Relaxed structures: F-43m Li2AgSb(100) on Fm-3m PbSe(100)

4 cells of Li2AgSb(100) on 5 of PbSe(100), with [01-1] along [01-3]; the film is strained by +4.4% and +4.4% in the plane and −6.4% along its normal. The learned potential PET-MAD placed the film on the substrate, for up to three pairs of terminations. DFT then relaxed up to 6 Å on each side of the interface, with the rest of the substrate held and the rest of the film rigid, and the same atoms of each slab alone.

The interface (28 Ag, 56 Li, 40 Pb, 28 Sb and 40 Se atoms), relaxed in r2SCAN+rVV10:
192
Lattice="4.3452 8.6904 0 -8.6904 4.3452 0 0 0 60.48" pbc="T T F"
Pb -2.178 2.171 7.813
Se -4.348 4.338 7.793
Se -0.002 4.338 7.793
Pb -6.523 6.516 7.813
Pb -2.178 6.516 7.813
Pb 2.167 6.516 7.813
Se -4.348 8.683 7.793
Se -0.003 8.683 7.793
Pb -2.178 10.861 7.813
Se -4.348 13.028 7.793
Se -2.177 2.169 10.698
Pb -4.349 4.345 10.691
Pb -0.003 4.345 10.691
Se -6.522 6.514 10.698
Se -2.177 6.514 10.698
Se 2.168 6.514 10.698
Pb -4.349 8.69 10.691
Pb -0.003 8.69 10.691
Pb 4.342 8.69 10.691
Se -2.177 10.859 10.698
Se 0 0 13.9
Pb -2.173 2.173 13.9
Se -4.345 4.345 13.9
Se 0 4.345 13.9
Pb -6.518 6.518 13.9
Pb -2.173 6.518 13.9
Pb 2.173 6.518 13.9
Se -4.345 8.69 13.9
Se 0 8.69 13.9
Pb -2.173 10.863 13.9
Pb 0 0 16.972
Se -2.173 2.173 16.972
Pb -4.345 4.345 16.972
Pb 0 4.345 16.972
Se -6.518 6.518 16.972
Se -2.173 6.518 16.972
Se 2.173 6.518 16.972
Pb -4.345 8.69 16.972
Pb 0 8.69 16.972
Se -2.173 10.863 16.972
Se 0 0 20.044
Pb -2.173 2.173 20.044
Se -4.345 4.345 20.044
Se 0 4.345 20.044
Pb -6.518 6.518 20.044
Pb -2.173 6.518 20.044
Pb 2.173 6.518 20.044
Se -4.345 8.69 20.044
Se 0 8.69 20.044
Pb -2.173 10.863 20.044
Pb 0 0 23.117
Se -2.173 2.173 23.117
Pb -4.345 4.345 23.117
Pb 0 4.345 23.117
Se -6.518 6.518 23.117
Se -2.173 6.518 23.117
Se 2.173 6.518 23.117
Pb -4.345 8.69 23.117
Pb 0 8.69 23.117
Se -2.173 10.863 23.117
Pb -2.256 2.135 26.246
Se -0.04 4.333 26.203
Pb -6.504 6.542 26.195
Pb -2.2 6.524 26.189
Pb 2.179 6.474 26.172
Se -4.321 8.663 26.239
Pb -2.155 10.811 26.173
Se -4.372 4.364 26.267
Se -0.003 8.616 26.251
Se -4.343 13.023 26.313
Pb -0.118 4.189 29.147
Se 2.225 6.417 29.134
Se -2.103 10.751 29.1
Se -2.223 2.112 29.159
Se -6.568 6.559 29.218
Pb 4.298 8.695 29.197
Pb -4.607 4.33 29.321
Pb 0.235 8.563 29.429
Pb -4.231 8.665 29.447
Se -2.202 6.432 29.648
Li 2.692 6.251 31.553
Ag -2.464 11.503 31.64
Li -2.853 4.963 31.749
Li -6.973 6.988 31.717
Li -1.811 7.817 31.766
Ag -0.068 5.406 31.906
Sb -1.067 2.981 32.744
Sb 0.844 7.845 32.749
Sb -5.489 4.899 32.768
Sb -3.806 9.441 32.761
Li 0.106 10.766 32.832
Li 4.216 8.75 32.935
Li -4.598 7.199 34.179
Ag 2.935 6.444 34.432
Ag -1.401 8.591 34.433
Li -2.408 11.548 34.365
Ag -3.203 4.116 34.465
Li -0.154 5.249 34.459
Ag -7.634 6.387 34.476
Li 2.068 9.683 34.514
Li -5.554 5.074 35.9
Sb 4.208 8.526 35.942
Li -3.642 9.443 35.904
Li -1.103 3.098 35.993
Sb 2.037 4.195 35.98
Sb -2.352 6.367 35.961
Li 0.82 7.498 35.964
Sb -0.158 10.686 35.958
Li 0.921 1.989 37.529
Li -3.425 4.162 37.529
Ag -0.166 5.248 37.529
Li 3.093 6.335 37.529
Ag -4.511 7.421 37.529
Li -1.252 8.507 37.529
Ag 2.007 9.594 37.529
Ag -2.338 11.766 37.529
Sb -1.252 3.076 39.069
Li 2.007 4.162 39.069
Sb -5.597 5.248 39.069
Li -2.338 6.335 39.069
Sb 0.921 7.421 39.069
Li 4.18 8.507 39.069
Sb -3.424 9.594 39.069
Li -0.166 10.68 39.069
Ag 0.921 1.989 40.609
Ag -3.425 4.162 40.609
Li -0.166 5.248 40.609
Ag 3.093 6.335 40.609
Li -4.511 7.421 40.609
Ag -1.252 8.507 40.609
Li 2.007 9.594 40.609
Li -2.338 11.766 40.609
Li -1.252 3.076 42.15
Sb 2.007 4.162 42.15
Li -5.597 5.248 42.15
Sb -2.338 6.335 42.15
Li 0.921 7.421 42.15
Sb 4.18 8.507 42.15
Li -3.424 9.594 42.15
Sb -0.166 10.68 42.15
Li 0.921 1.989 43.69
Li -3.425 4.162 43.69
Ag -0.166 5.248 43.69
Li 3.093 6.335 43.69
Ag -4.511 7.421 43.69
Li -1.252 8.507 43.69
Ag 2.007 9.594 43.69
Ag -2.338 11.766 43.69
Sb -1.252 3.076 45.23
Li 2.007 4.162 45.23
Sb -5.597 5.248 45.23
Li -2.338 6.335 45.23
Sb 0.921 7.421 45.23
Li 4.18 8.507 45.23
Sb -3.424 9.594 45.23
Li -0.166 10.68 45.23
Ag 0.921 1.989 46.77
Ag -3.425 4.162 46.77
Li -0.166 5.248 46.77
Ag 3.093 6.335 46.77
Li -4.511 7.421 46.77
Ag -1.252 8.507 46.77
Li 2.007 9.594 46.77
Li -2.338 11.766 46.77
Li -1.227 3.116 48.337
Sb 1.991 4.164 48.289
Li -5.631 5.204 48.337
Sb -2.315 6.337 48.289
Li 0.887 7.377 48.337
Sb 4.203 8.509 48.289
Li -3.4 9.633 48.337
Sb -0.182 10.681 48.289
Li -3.425 4.166 49.745
Li 3.093 6.339 49.745
Ag -4.513 7.413 49.742
Ag 2.005 9.585 49.742
Li 0.926 1.99 49.752
Li -1.246 8.508 49.752
Ag -0.167 5.246 49.959
Ag -2.34 11.764 49.959
Li -2.467 6.663 51.35
Li -6.562 8.196 51.341
Li 4.051 8.835 51.35
Li -0.045 10.369 51.341
Sb -1.133 2.979 51.53
Sb -5.7 5.341 51.534
Sb 0.818 7.513 51.534
Sb -3.306 9.497 51.53
Ag -3.411 4.172 52.265
Ag 3.107 6.345 52.265
Li -0.172 5.244 52.772
Li -2.345 11.761 52.772

The strained slab of F-43m Li2AgSb(100) alone (28 Ag, 56 Li and 28 Sb atoms), relaxed in r2SCAN+rVV10:
112
Lattice="4.3452 8.6904 0 -8.6904 4.3452 0 0 0 34.56" pbc="T T F"
Li -3.321 4.328 6.612
Li 3.035 6.321 6.569
Li -1.382 8.322 6.58
Ag -2.275 11.572 7.03
Ag -0.26 5.392 7.09
Li 0.106 0.537 7.645
Sb 0.996 7.683 7.735
Sb -1.279 3.012 7.83
Sb -3.573 9.394 7.814
Sb -5.607 5.205 7.855
Li 0.147 10.575 8.168
Li -6.192 8.023 8.253
Li -3.295 6.7 8.548
Ag 3.014 6.431 9.494
Ag -3.379 4.098 9.567
Li -0.199 5.224 9.628
Ag -1.202 8.445 9.568
Li 2.169 9.562 9.595
Ag 0.772 2.074 9.719
Li -2.34 11.736 9.669
Li -3.649 9.209 10.813
Li -5.442 5.56 10.851
Sb 2.044 4.189 11.079
Sb -2.353 6.324 11.126
Li 0.932 7.449 11.136
Sb 4.181 8.484 11.105
Sb -0.135 10.621 11.1
Li -1.33 3.095 11.173
Li 0.921 1.977 12.667
Li -3.424 4.149 12.667
Ag -0.165 5.236 12.667
Li 3.094 6.322 12.667
Ag -4.511 7.408 12.667
Li -1.252 8.494 12.667
Ag 2.007 9.581 12.667
Ag -2.338 11.753 12.667
Sb -1.252 3.063 14.207
Li 2.007 4.149 14.207
Sb -5.597 5.236 14.207
Li -2.338 6.322 14.207
Sb 0.921 7.408 14.207
Li 4.18 8.494 14.207
Sb -3.424 9.581 14.207
Li -0.165 10.667 14.207
Ag 0.921 1.977 15.748
Ag -3.424 4.149 15.748
Li -0.165 5.236 15.748
Ag 3.094 6.322 15.748
Li -4.511 7.408 15.748
Ag -1.252 8.494 15.748
Li 2.007 9.581 15.748
Li -2.338 11.753 15.748
Li -1.252 3.063 17.288
Sb 2.007 4.149 17.288
Li -5.597 5.236 17.288
Sb -2.338 6.322 17.288
Li 0.921 7.408 17.288
Sb 4.18 8.494 17.288
Li -3.424 9.581 17.288
Sb -0.165 10.667 17.288
Li 0.921 1.977 18.828
Li -3.424 4.149 18.828
Ag -0.165 5.236 18.828
Li 3.094 6.322 18.828
Ag -4.511 7.408 18.828
Li -1.252 8.494 18.828
Ag 2.007 9.581 18.828
Ag -2.338 11.753 18.828
Sb -1.252 3.063 20.369
Li 2.007 4.149 20.369
Sb -5.597 5.236 20.369
Li -2.338 6.322 20.369
Sb 0.921 7.408 20.369
Li 4.18 8.494 20.369
Sb -3.424 9.581 20.369
Li -0.165 10.667 20.369
Ag 0.921 1.977 21.909
Ag -3.424 4.149 21.909
Li -0.165 5.236 21.909
Ag 3.094 6.322 21.909
Li -4.511 7.408 21.909
Ag -1.252 8.494 21.909
Li 2.007 9.581 21.909
Li -2.338 11.753 21.909
Sb 1.991 4.151 23.428
Sb -2.314 6.324 23.427
Sb 4.203 8.496 23.427
Sb -0.181 10.669 23.428
Li -1.227 3.103 23.476
Li -5.63 5.191 23.475
Li 0.887 7.364 23.475
Li -3.4 9.621 23.476
Li 0.926 1.977 24.891
Li -3.425 4.154 24.883
Li 3.093 6.326 24.883
Ag -4.513 7.4 24.881
Li -1.246 8.495 24.891
Ag 2.005 9.573 24.881
Ag -0.167 5.233 25.098
Ag -2.34 11.751 25.098
Li -2.467 6.65 26.488
Li -6.562 8.183 26.479
Li 4.051 8.822 26.488
Li -0.044 10.356 26.479
Sb -1.133 2.966 26.668
Sb -5.7 5.328 26.673
Sb 0.818 7.5 26.673
Sb -3.306 9.484 26.668
Ag -3.41 4.159 27.404
Ag 3.108 6.332 27.404
Li -0.172 5.231 27.91
Li -2.344 11.749 27.91
